Relaxed surfaces of TcFeAl (I4mm)

Miller indices refer to the conventional cell with roughly a = 2.9 Å, c = 9.6 Å. A slab's termination, or an adsorbate's site, needn't be the most stable one. Unless it was free, the lattice is the bulk crystal's, which may come from another functional.

A (103) slab (12 Al, 12 Fe and 12 Tc atoms), relaxed in r2SCAN with the first 12 atoms held:
36
Lattice="5.8204 0 0 1.4392 6.3708 0 0 0 25.1211" pbc="T T F"
Tc 1.471 0.374 11.459
Tc 4.381 0.374 11.459
Al 2.921 2.586 11.542
Al 5.831 2.586 11.542
Fe 1.46 4.706 11.539
Fe 4.371 4.706 11.539
Tc 2.921 4.751 13.579
Tc 5.831 4.751 13.579
Al 2.931 0.592 13.662
Al 5.842 0.592 13.662
Fe 1.471 2.712 13.658
Fe 4.381 2.712 13.658
Al 1.466 0.169 7.237
Al 4.376 0.169 7.237
Fe 2.921 2.342 7.264
Fe 5.831 2.342 7.264
Tc 1.447 4.351 7.359
Tc 4.357 4.351 7.359
Tc 1.46 2.354 9.302
Tc 4.371 2.354 9.302
Fe 2.921 0.313 9.42
Fe 5.831 0.313 9.42
Al 2.91 4.57 9.454
Al 5.82 4.57 9.454
Fe 1.478 0.774 15.707
Fe 4.388 0.774 15.707
Tc 2.931 2.807 15.697
Tc 5.841 2.807 15.697
Al 1.471 5.005 15.866
Al 4.381 5.005 15.866
Tc 2.942 0.69 17.704
Tc 5.852 0.69 17.704
Al 1.487 2.887 17.985
Al 4.397 2.887 17.985
Fe 2.941 5.078 18.075
Fe 5.851 5.078 18.075

A (001) slab (6 Al, 6 Fe and 6 Tc atoms), relaxed in r2SCAN with the first 6 atoms held:
18
Lattice="4.1081 0 0 0 4.1231 0 0 0 26.819" pbc="T T F"
Fe 2.054 0 11.86
Fe 0 2.062 11.86
Tc 0 0 13.291
Tc 2.054 2.062 13.291
Al 2.054 0 14.959
Al 0 2.062 14.959
Fe 0 0 7.264
Fe 2.054 2.062 7.264
Tc 2.054 0 8.641
Tc 0 2.062 8.641
Al 0 0 10.302
Al 2.054 2.062 10.302
Fe 0 0 16.491
Fe 2.054 2.062 16.491
Tc 2.054 0 17.911
Tc 0 2.062 17.911
Al 0 0 19.486
Al 2.054 2.062 19.486

A (105) slab (14 Al, 14 Fe and 14 Tc atoms), relaxed in r2SCAN with the first 14 atoms held:
42
Lattice="5.8204 0 0 -1.4816 8.6292 0 0 0 24.8768" pbc="T T F"
Tc 0 4.98 10.774
Tc 2.91 4.98 10.774
Al 1.45 7.103 11.397
Al 4.36 7.103 11.397
Fe 1.471 0.53 11.915
Fe 4.381 0.53 11.915
Tc 0.011 2.526 12.339
Tc 2.921 2.526 12.339
Al 1.46 4.65 12.962
Al 4.371 4.65 12.962
Fe 0 6.706 13.48
Fe 2.91 6.706 13.48
Tc 0.021 0.073 13.903
Tc 2.931 0.073 13.903
Fe 1.451 7.958 7.283
Fe 4.362 7.958 7.283
Tc 1.453 1.278 7.778
Tc 4.363 1.278 7.778
Al 0.008 3.406 8.197
Al 2.918 3.406 8.197
Fe 1.452 5.486 8.782
Fe 4.362 5.486 8.782
Tc -0.003 7.464 9.214
Tc 2.907 7.464 9.214
Al 0.01 0.941 9.869
Al 2.92 0.941 9.869
Fe 1.46 2.992 10.345
Fe 4.37 2.992 10.345
Al 1.47 2.194 14.564
Al 4.381 2.194 14.564
Fe 0.01 4.288 15.011
Fe 2.92 4.288 15.011
Tc 1.458 6.296 15.469
Tc 4.368 6.296 15.469
Al -0.005 8.375 16.174
Al 2.905 8.375 16.174
Fe 0.009 1.784 16.644
Fe 2.919 1.784 16.644
Tc 1.467 3.699 16.949
Tc 4.377 3.699 16.949
Al 0.007 5.697 17.551
Al 2.917 5.697 17.551
